Relaxed structures from a DFT study of Al on Au's site in Au (Fm-3m)

They can include metastable forms and reference structures, such as a clean host or a free molecule. Learned potentials proposed many of the starting structures, and made any amorphous part.

A periodic cell (AlAu107), relaxed in PBEsol:
108
Lattice="0 0 12.2475 12.2475 0 0 0 12.2475 0" pbc="T T T"
Au 2.039 0.003 2.048
Au 6.156 0.004 2.003
Au 10.169 0.003 2.003
Au 4.09 2.04 2.033
Au 8.163 2.01 2.003
Au 12.235 2.04 2.033
Au 2.039 4.086 2.037
Au 6.126 4.076 2.033
Au 10.2 4.076 2.033
Au 4.08 6.127 2.037
Au 8.163 6.127 2.048
Au 12.245 6.127 2.037
Au 2.039 8.168 2.037
Au 6.126 8.178 2.033
Au 10.2 8.178 2.033
Au 4.09 10.214 2.033
Au 8.162 10.245 2.002
Au 12.235 10.214 2.033
Au 4.087 0.003 4.072
Au 8.162 0.003 4.101
Au 12.238 0.003 4.072
Au 2.039 2.044 4.079
Au 6.126 2.04 4.069
Au 10.199 2.04 4.069
Au 4.082 4.085 4.077
Au 8.163 4.079 4.072
Au 12.244 4.084 4.077
Au 2.039 6.127 4.078
Au 6.123 6.127 4.079
Au 10.204 6.127 4.079
Au 4.082 8.17 4.077
Au 8.163 8.175 4.072
Au 12.244 8.17 4.077
Au 2.039 10.21 4.079
Au 6.126 10.214 4.068
Au 10.199 10.214 4.069
Au 2.039 0.003 6.12
Au 6.111 0.003 6.12
Au 10.214 0.003 6.12
Au 4.08 2.044 6.12
Au 12.245 2.043 6.12
Au 8.163 2.055 6.121
Au 2.039 4.085 6.12
Au 6.123 4.086 6.12
Au 10.203 4.085 6.12
Au 4.081 6.127 6.12
Au 8.163 6.127 6.12
Au 12.245 6.127 6.12
Au 2.039 8.169 6.12
Au 6.122 8.168 6.12
Au 10.203 8.168 6.12
Au 4.08 10.21 6.12
Au 8.163 10.199 6.12
Au 12.245 10.21 6.12
Au 8.163 0.003 8.14
Au 4.087 0.003 8.168
Au 12.238 0.003 8.168
Au 2.039 2.044 8.161
Au 6.126 2.04 8.171
Au 10.2 2.04 8.172
Au 4.082 4.084 8.162
Au 8.163 4.079 8.168
Au 12.244 4.084 8.163
Au 2.039 6.127 8.161
Au 6.122 6.127 8.161
Au 10.204 6.127 8.161
Au 4.082 8.17 8.163
Au 8.163 8.175 8.168
Au 12.244 8.17 8.163
Au 2.039 10.21 8.161
Au 6.126 10.214 8.172
Au 10.2 10.214 8.172
Au 2.039 0.003 10.192
Au 6.156 0.003 10.238
Au 10.169 0.003 10.238
Au 4.09 2.04 10.207
Au 8.162 2.01 10.237
Au 12.235 2.04 10.207
Au 2.039 4.086 10.203
Au 6.126 4.076 10.207
Au 10.2 4.076 10.207
Au 4.08 6.127 10.203
Au 8.163 6.127 10.192
Au 12.246 6.127 10.203
Au 2.039 8.168 10.203
Au 6.126 8.178 10.207
Au 10.2 8.178 10.207
Au 4.09 10.214 10.207
Au 8.163 10.244 10.238
Au 12.235 10.214 10.207
Au 0.02 0.003 12.244
Au 4.058 0.003 12.244
Al 8.163 0.004 12.244
Au 6.156 2.011 12.244
Au 10.169 2.011 12.244
Au 2.039 2.055 12.244
Au 4.087 4.079 12.244
Au 8.163 4.108 12.244
Au 12.239 4.079 12.244
Au 2.039 6.127 12.244
Au 6.111 6.127 12.244
Au 10.215 6.127 12.244
Au 8.163 8.146 12.244
Au 4.087 8.175 12.244
Au 12.239 8.175 12.244
Au 2.039 10.199 12.244
Au 6.156 10.244 12.244
Au 10.17 10.244 12.244
